Relaxed structures: Pnma Ca2Si(001) on Pna21 ZnSiN2(010)

2 cells of Ca2Si(001) on 3 of ZnSiN2(010), with [010] along [001]; the film is strained by +4.4% and +3.3% in the plane and −2.4% along its normal. The learned potential PET-MAD placed the film on the substrate, for up to three pairs of terminations. DFT then relaxed up to 6 Å on each side of the interface, with the rest of the substrate held and the rest of the film rigid, and the same atoms of each slab alone.

The interface (40 Ca, 72 N, 56 Si and 36 Zn atoms), relaxed in r2SCAN+rVV10:
204
Lattice="5.0186 0 0 0 15.6866 0 0 0 53.76" pbc="T T F"
N 3.021 2.119 7.219
N 3.021 7.348 7.219
N 3.021 12.576 7.219
Zn 4.898 2.077 7.512
Zn 4.898 7.306 7.512
Zn 4.898 12.535 7.512
N 0.799 0.33 7.619
N 0.799 5.558 7.619
N 0.799 10.787 7.619
Si 2.425 0.675 7.726
Si 2.425 5.904 7.726
Si 2.425 11.133 7.726
N 3.295 4.924 8.81
N 3.295 10.153 8.81
N 3.295 15.382 8.81
Zn 2.499 3.094 8.902
Zn 2.499 8.323 8.902
Zn 2.499 13.551 8.902
Si 0.018 4.845 8.974
Si 0.018 10.074 8.974
Si 0.018 15.302 8.974
N 0.479 3.181 9.149
N 0.479 8.41 9.149
N 0.479 13.639 9.149
N 0.472 0.561 10.39
N 0.472 5.79 10.39
N 0.472 11.019 10.39
Si 5.011 2.239 10.547
Si 5.011 7.468 10.547
Si 5.011 12.697 10.547
Zn 2.509 0.447 10.591
Zn 2.509 5.676 10.591
Zn 2.509 10.905 10.591
N 3.272 2.33 10.694
N 3.272 7.559 10.694
N 3.272 12.788 10.694
N 0.766 2.91 11.945
N 0.766 8.138 11.945
N 0.766 13.367 11.945
Si 2.505 2.994 12.099
Zn 0 4.793 12.106
Si 2.505 8.223 12.099
Zn 0 10.021 12.106
Si 2.505 13.451 12.099
Zn 0 15.25 12.106
N 2.985 4.665 12.27
N 2.985 9.894 12.27
N 2.985 15.123 12.27
N 2.985 2.051 13.495
N 2.985 7.28 13.495
N 2.985 12.509 13.495
Si 2.506 0.38 13.663
Zn 0 2.178 13.667
Si 2.506 5.609 13.663
Zn 0 7.407 13.667
Si 2.506 10.838 13.663
Zn 0 12.636 13.667
N 0.771 0.291 13.827
N 0.771 5.52 13.827
N 0.771 10.749 13.827
N 3.28 4.938 15.061
N 3.28 10.166 15.061
N 3.28 15.395 15.061
Zn 2.51 3.051 15.221
Si 5.015 4.849 15.225
Zn 2.51 8.28 15.221
Si 5.015 10.078 15.225
Zn 2.51 13.509 15.221
Si 5.015 15.307 15.225
N 0.476 3.178 15.392
N 0.476 8.407 15.392
N 0.476 13.636 15.392
N 0.476 0.563 16.618
N 0.476 5.792 16.618
N 0.476 11.021 16.618
Zn 2.51 0.436 16.789
Si 5.015 2.235 16.785
Zn 2.51 5.665 16.789
Si 5.015 7.463 16.785
Zn 2.51 10.894 16.789
Si 5.015 12.692 16.785
N 3.28 2.323 16.949
N 3.28 7.552 16.949
N 3.28 12.781 16.949
N 0.771 2.906 18.183
N 0.771 8.134 18.183
N 0.771 13.363 18.183
Si 2.506 2.994 18.347
Zn 0 4.792 18.343
Si 2.506 8.223 18.347
Zn 0 10.021 18.343
Si 2.506 13.452 18.347
Zn 0 15.25 18.343
N 2.985 4.665 18.514
N 2.985 9.894 18.514
N 2.985 15.123 18.514
N 2.984 2.05 19.733
N 2.994 12.504 19.742
N 2.974 7.295 19.762
Si 2.509 0.378 19.892
Zn 5.008 2.177 19.882
Si 2.496 5.621 19.922
Zn 5.009 7.43 19.923
Si 2.514 10.833 19.915
Zn 0.009 12.636 19.916
N 0.776 0.299 20.032
N 0.755 5.544 20.077
N 0.775 10.741 20.05
N 3.249 4.958 21.34
N 3.278 10.166 21.328
N 3.301 15.36 21.257
Zn 2.473 3.07 21.421
Si 0.001 10.088 21.444
Si 0.014 15.293 21.417
Si 4.988 4.874 21.467
Zn 2.546 13.477 21.498
N 0.44 3.195 21.581
Zn 2.498 8.264 21.551
N 0.512 13.644 21.623
N 0.437 8.405 21.672
N 0.517 0.574 22.771
N 0.542 11.094 22.794
Si 4.971 2.209 22.932
N 0.457 5.797 22.904
Zn 2.546 0.337 22.977
N 3.236 2.22 23.09
Si 4.979 7.474 23.105
Zn 2.534 10.929 23.111
Si 0.058 12.762 23.069
Zn 2.471 5.611 23.19
N 3.341 12.808 23.247
N 3.236 7.488 23.334
Zn 4.846 10.063 24.239
N 0.669 2.906 24.328
Zn 4.815 4.69 24.433
N 0.727 8.264 24.435
Si 2.381 2.843 24.462
N 0.855 13.423 24.464
Zn 0.195 15.357 24.528
Si 2.447 8.273 24.723
Si 2.615 13.469 24.731
N 3.157 15.192 24.746
N 2.938 4.422 24.828
N 3.02 9.91 24.821
Si 2.253 0.474 25.98
Ca 4.814 1.977 26.3
Ca 4.983 8.74 26.623
Ca 2.591 11.143 26.749
Ca 4.965 13.673 26.77
Ca 2.526 4.473 27.052
Si 2.528 7.41 27.087
Si 0.08 11.2 28.523
Ca 0.009 6.378 28.579
Si 0.064 3.507 28.694
Ca 2.442 1.165 29.23
Ca 2.492 9.098 29.507
Ca 2.454 13.018 30.378
Ca 2.489 5.072 30.66
Si 5.003 7.302 31.273
Si 5.003 15.145 31.273
Ca 5.002 2.55 31.433
Ca 5.002 10.393 31.433
Ca 2.494 0.16 32.807
Ca 2.494 8.003 32.807
Si 2.493 3.257 32.97
Si 2.493 11.1 32.97
Ca 5.004 5.419 33.673
Ca 5.004 13.262 33.673
Ca 5.008 1.494 34.958
Ca 5.008 9.338 34.958
Si 2.497 7.181 35.663
Si 2.497 15.024 35.663
Ca 2.497 4.087 35.823
Ca 2.497 11.931 35.823
Ca 5.005 6.476 37.202
Ca 5.005 14.319 37.202
Si 5.007 3.38 37.36
Si 5.007 11.223 37.36
Ca 2.495 1.219 38.069
Ca 2.495 9.062 38.069
Ca 2.49 5.142 39.348
Ca 2.49 12.985 39.348
Si 5.003 7.302 40.055
Si 5.003 15.145 40.055
Ca 5.002 2.55 40.216
Ca 5.002 10.393 40.216
Ca 2.494 0.16 41.59
Ca 2.494 8.003 41.59
Si 2.493 3.257 41.752
Si 2.493 11.1 41.752
Ca 5.011 5.368 42.429
Ca 5.011 13.212 42.429
Ca 5.009 1.478 43.712
Ca 5.009 9.321 43.712
Si 2.489 7.251 44.531
Si 2.489 15.095 44.531
Ca 2.497 4.241 44.565
Ca 2.497 12.084 44.565
Si 5.002 3.335 45.974
Si 5.002 11.178 45.974
Ca 4.999 6.301 46.054
Ca 4.999 14.145 46.054
Ca 2.493 1.686 46.566
Ca 2.493 9.529 46.566

The strained slab of Pnma Ca2Si(001) alone (40 Ca and 20 Si atoms), relaxed in r2SCAN+rVV10:
60
Lattice="5.0186 0 0 0 15.6866 0 0 0 33.6" pbc="T T F"
Ca 4.971 1.053 6.722
Ca 4.971 8.897 6.722
Ca 2.461 4.278 7.239
Ca 2.461 12.122 7.239
Si 2.463 7.266 7.346
Si 2.463 15.11 7.347
Ca 4.973 6.356 8.737
Ca 4.973 14.2 8.737
Si 4.969 3.333 8.768
Si 4.969 11.177 8.768
Ca 2.464 1.279 9.595
Ca 2.464 9.122 9.595
Ca 2.468 5.219 10.88
Ca 2.468 13.063 10.88
Si 4.975 7.329 11.561
Si 4.975 15.172 11.561
Ca 4.975 2.577 11.721
Ca 4.975 10.42 11.721
Ca 2.467 0.187 13.095
Ca 2.467 8.03 13.095
Si 2.465 3.284 13.258
Si 2.465 11.127 13.258
Ca 4.977 5.446 13.96
Ca 4.977 13.289 13.96
Ca 4.981 1.521 15.245
Ca 4.981 9.364 15.245
Si 2.469 7.207 15.951
Si 2.469 15.051 15.951
Ca 2.469 4.114 16.111
Ca 2.469 11.957 16.111
Ca 4.977 6.502 17.489
Ca 4.977 14.346 17.489
Si 4.979 3.406 17.648
Si 4.979 11.25 17.648
Ca 2.467 1.245 18.356
Ca 2.467 9.089 18.356
Ca 2.463 5.168 19.636
Ca 2.463 13.012 19.636
Si 4.975 7.329 20.343
Si 4.975 15.172 20.343
Ca 4.975 2.577 20.503
Ca 4.975 10.42 20.503
Ca 2.467 0.187 21.878
Ca 2.467 8.03 21.878
Si 2.465 3.284 22.04
Si 2.465 11.127 22.04
Ca 4.983 5.395 22.717
Ca 4.983 13.238 22.717
Ca 4.981 1.504 24
Ca 4.981 9.348 24
Si 2.461 7.278 24.818
Si 2.461 15.121 24.818
Ca 2.469 4.268 24.853
Ca 2.469 12.111 24.853
Si 4.975 3.362 26.261
Ca 4.971 6.328 26.341
Si 4.975 11.205 26.261
Ca 4.971 14.171 26.341
Ca 2.465 1.712 26.854
Ca 2.465 9.556 26.854

The interface (40 Ca, 72 N, 56 Si and 36 Zn atoms), relaxed in r2SCAN+rVV10:
204
Lattice="5.0186 0 0 0 15.6866 0 0 0 53.76" pbc="T T F"
N 0.751 2.886 7.212
N 0.751 8.115 7.212
N 0.751 13.344 7.212
Zn 4.914 4.562 7.524
Zn 4.914 9.791 7.524
Zn 4.914 15.019 7.524
N 3.003 4.673 7.597
N 3.003 9.901 7.597
N 3.003 15.13 7.597
Si 2.286 3.154 7.697
Si 2.286 8.383 7.697
Si 2.286 13.612 7.697
N 3.003 2.047 8.784
N 3.003 7.276 8.784
N 3.003 12.505 8.784
Zn 5.012 2.131 8.89
Zn 5.012 7.36 8.89
Zn 5.012 12.589 8.89
Si 2.498 0.385 8.954
Si 2.498 5.614 8.954
Si 2.498 10.843 8.954
N 0.764 0.284 9.129
N 0.764 5.513 9.129
N 0.764 10.742 9.129
N 3.273 4.958 10.377
N 3.273 10.187 10.377
N 3.273 15.416 10.377
Si 5.015 4.846 10.539
Si 5.015 10.075 10.539
Si 5.015 15.304 10.539
Zn 2.506 3.071 10.565
Zn 2.506 8.3 10.565
Zn 2.506 13.529 10.565
N 0.473 3.169 10.686
N 0.473 8.397 10.686
N 0.473 13.626 10.686
N 0.478 0.561 11.929
N 0.478 5.79 11.929
N 0.478 11.019 11.929
Zn 2.509 0.439 12.104
Si 0 2.233 12.085
Zn 2.509 5.668 12.104
Si 0 7.462 12.085
Zn 2.509 10.897 12.104
Si 0 12.691 12.085
N 3.28 2.323 12.252
N 3.28 7.552 12.252
N 3.28 12.781 12.252
N 0.771 2.906 13.486
N 0.771 8.134 13.486
N 0.771 13.363 13.486
Zn 0 4.792 13.646
Zn 0 10.021 13.646
Zn 0 15.25 13.646
Si 2.506 2.994 13.65
Si 2.506 8.223 13.65
Si 2.506 13.452 13.65
N 2.985 4.665 13.818
N 2.985 9.894 13.818
N 2.985 15.123 13.818
N 2.985 2.051 15.043
N 2.985 7.28 15.043
N 2.985 12.509 15.043
Si 2.506 0.38 15.21
Zn 0 2.178 15.214
Si 2.506 5.609 15.21
Zn 0 7.407 15.214
Si 2.506 10.838 15.21
Zn 0 12.636 15.214
N 0.771 0.291 15.374
N 0.771 5.52 15.374
N 0.771 10.749 15.374
N 3.28 4.938 16.608
N 3.28 10.166 16.608
N 3.28 15.395 16.608
Zn 2.51 3.051 16.768
Si 5.015 4.849 16.772
Zn 2.51 8.28 16.768
Si 5.015 10.078 16.772
Zn 2.51 13.509 16.768
Si 5.015 15.307 16.772
N 0.476 3.178 16.94
N 0.476 8.407 16.94
N 0.476 13.636 16.94
N 0.476 0.563 18.165
N 0.476 5.792 18.165
N 0.476 11.021 18.165
Zn 2.51 0.436 18.336
Si 5.015 2.235 18.332
Zn 2.51 5.665 18.336
Si 5.015 7.463 18.332
Zn 2.51 10.894 18.336
Si 5.015 12.692 18.332
N 3.28 2.323 18.496
N 3.28 7.552 18.496
N 3.28 12.781 18.496
N 0.755 2.892 19.741
N 0.776 8.145 19.723
N 0.781 13.361 19.735
Si 2.493 2.998 19.897
Zn 4.985 4.775 19.867
Si 2.514 8.226 19.903
Zn 0.027 10.041 19.908
Si 2.519 13.449 19.897
Zn 0.006 15.237 19.877
N 2.992 15.127 20.032
N 2.958 4.67 20.07
N 3.013 9.895 20.061
N 2.95 2.058 21.301
N 2.957 7.278 21.306
N 3.04 12.531 21.286
Si 2.502 0.375 21.409
Zn 4.979 2.154 21.446
Zn 4.999 7.364 21.37
Si 2.567 10.862 21.448
Si 2.449 5.599 21.482
Zn 0.058 12.659 21.509
N 0.768 0.281 21.619
N 0.704 5.468 21.587
N 0.831 10.777 21.617
N 3.289 15.374 22.799
N 3.179 4.932 22.9
N 3.357 10.207 22.856
Si 4.912 4.836 23.02
Si 0.074 10.138 23.042
Si 0.001 15.253 23.012
Zn 2.382 3.111 23.078
Zn 2.506 8.346 23.07
N 0.515 8.452 23.12
Zn 2.627 13.501 23.108
N 0.612 13.639 23.238
N 0.351 3.158 23.251
Si 4.764 7.321 24.108
Zn 2.244 0.561 24.227
N 0.435 5.838 24.282
N 0.328 0.542 24.435
Zn 2.647 11.244 24.42
Si 4.691 2.135 24.475
N 0.672 10.969 24.458
N 3.263 7.588 24.74
Si 0.194 12.661 24.713
N 3.05 2.219 24.751
N 3.526 12.89 24.795
Zn 2.315 5.684 24.89
Ca 3.991 14.934 26.215
Ca 1.888 2.326 26.793
Ca 1.074 10.154 26.796
Ca 3.889 7.133 26.906
Si 1.193 13.272 26.888
Si 1.619 5.268 27.264
Ca 3.735 12.402 28.333
Ca 4.152 4.27 28.464
Si 4.1 1.341 28.559
Si 3.703 9.465 28.64
Ca 1.354 15.038 29.193
Ca 1.516 7.148 29.486
Ca 1.557 3.161 30.529
Ca 1.373 11.028 30.511
Si 3.966 5.351 31.256
Si 3.966 13.195 31.256
Ca 3.965 0.599 31.417
Ca 3.965 8.443 31.417
Ca 1.458 6.053 32.791
Ca 1.458 13.896 32.791
Si 1.456 1.306 32.953
Si 1.456 9.15 32.953
Ca 3.967 3.468 33.656
Ca 3.967 11.312 33.656
Ca 3.971 7.387 34.941
Ca 3.971 15.23 34.941
Si 1.46 5.23 35.647
Si 1.46 13.073 35.647
Ca 1.46 2.137 35.807
Ca 1.46 9.98 35.807
Ca 3.968 4.525 37.185
Ca 3.968 12.368 37.185
Si 3.97 1.429 37.343
Si 3.97 9.272 37.343
Ca 1.458 7.111 38.052
Ca 1.458 14.955 38.052
Ca 1.453 3.191 39.331
Ca 1.453 11.034 39.331
Si 3.966 5.351 40.039
Si 3.966 13.195 40.039
Ca 3.965 0.599 40.199
Ca 3.965 8.443 40.199
Ca 1.458 6.053 41.573
Ca 1.458 13.896 41.573
Si 1.456 1.306 41.736
Si 1.456 9.15 41.736
Ca 3.974 3.418 42.413
Ca 3.974 11.261 42.413
Ca 3.972 7.37 43.696
Ca 3.972 15.213 43.696
Ca 1.46 2.29 44.549
Si 1.452 5.301 44.514
Ca 1.46 10.134 44.549
Si 1.452 13.144 44.514
Si 3.965 1.384 45.957
Ca 3.962 4.351 46.037
Si 3.965 9.227 45.957
Ca 3.962 12.194 46.037
Ca 1.456 7.578 46.55
Ca 1.456 15.421 46.55
